Relaxed structures: In0.6875Ga0.3125As/In0.25Al0.75As on In0.25Ga0.75As(001)

Each layer is strained to the substrate's lattice, and an alloy is one quasirandom cell.

A superlattice of the two layers (Al17As48Ga6In25), relaxed in r2SCAN:
96
Lattice="8.1459 0 0 0 8.1459 0 0 0 35.7653" pbc="T T T"
Ga 4.109 0.009 0.775
In 8.124 0.01 0.81
In 4.101 4.065 0.805
In 8.116 4.065 0.753
As 2.159 0.01 2.259
As 5.997 0.019 2.316
As 2.022 4.068 2.326
As 6.125 4.055 2.384
In 2.08 2.032 3.919
In 2.084 6.119 3.9
In 6.075 6.118 3.907
In 6.071 2.03 3.968
As 8.144 6.126 5.437
As 0.015 2.025 5.487
As 4.061 2.143 5.611
As 4.088 6.014 5.561
Ga 4.088 4.101 7.076
In 8.126 4.097 7.056
In 4.09 8.131 7.054
In 8.122 8.127 7.059
As 2.136 4.173 8.533
As 6.006 4.075 8.618
As 2.034 8.052 8.598
As 6.104 0.005 8.682
In 2.066 2.047 10.033
Ga 6.069 2.04 10.043
Ga 2.072 6.109 10.026
Ga 6.078 6.11 10.033
As 0.007 6.086 11.356
As 8.047 2.062 11.451
As 4.071 6.2 11.466
As 4.161 1.94 11.559
In 4.081 4.095 12.993
In 8.134 4.102 13.029
Ga 4.089 8.119 13.008
In 8.139 8.12 12.985
As 2.134 8.139 14.49
As 6.02 8.115 14.498
As 2.055 4.075 14.584
As 6.088 4.093 14.591
In 2.085 2.016 16.147
In 6.068 2.014 16.106
In 2.086 6.125 16.159
In 6.067 6.124 16.158
As 8.128 2.112 17.668
As 8.137 6.029 17.696
As 4.1 2.023 17.806
As 4.09 6.119 17.835
Al 8.108 4.062 19.129
Al 4.113 0.006 19.193
In 8.102 0.006 19.176
Al 4.107 4.062 19.173
As 2.023 4.064 20.45
As 2.13 0.005 20.565
As 6.117 4.059 20.624
As 6.013 0.011 20.736
In 2.045 2.064 22.105
Al 6.097 2.057 22.099
In 2.046 6.078 22.09
Al 6.098 6.087 22.052
As 8.028 6.106 23.546
As 4.172 2.046 23.607
As 8.045 2.037 23.588
As 4.192 6.095 23.565
Al 4.116 4.088 24.944
Al 8.095 4.089 24.941
Al 4.119 8.126 24.947
Al 8.099 8.127 24.944
As 2.042 4.171 26.235
As 2.035 8.047 26.264
As 6.096 4.073 26.37
As 6.111 8.144 26.398
Al 2.051 6.09 27.747
In 2.054 2.052 27.757
Al 6.096 2.054 27.757
Al 6.098 6.091 27.756
As 8.137 5.999 29.102
As 8.036 2.144 29.198
As 4.087 6.103 29.17
As 4.188 2.039 29.265
Al 4.118 4.094 30.61
Al 8.089 4.097 30.646
Al 4.127 8.123 30.592
In 8.082 8.119 30.608
As 2.047 4.079 31.906
As 2.138 8.142 31.949
As 6.08 4.097 32.123
As 5.995 8.126 32.169
In 2.077 2.04 33.516
Al 6.072 2.034 33.521
In 2.079 6.109 33.53
Al 6.072 6.114 33.563
As 8.051 2.023 34.93
As 8.058 6.126 34.957
As 4.173 1.96 35.057
As 4.167 6.188 35.084
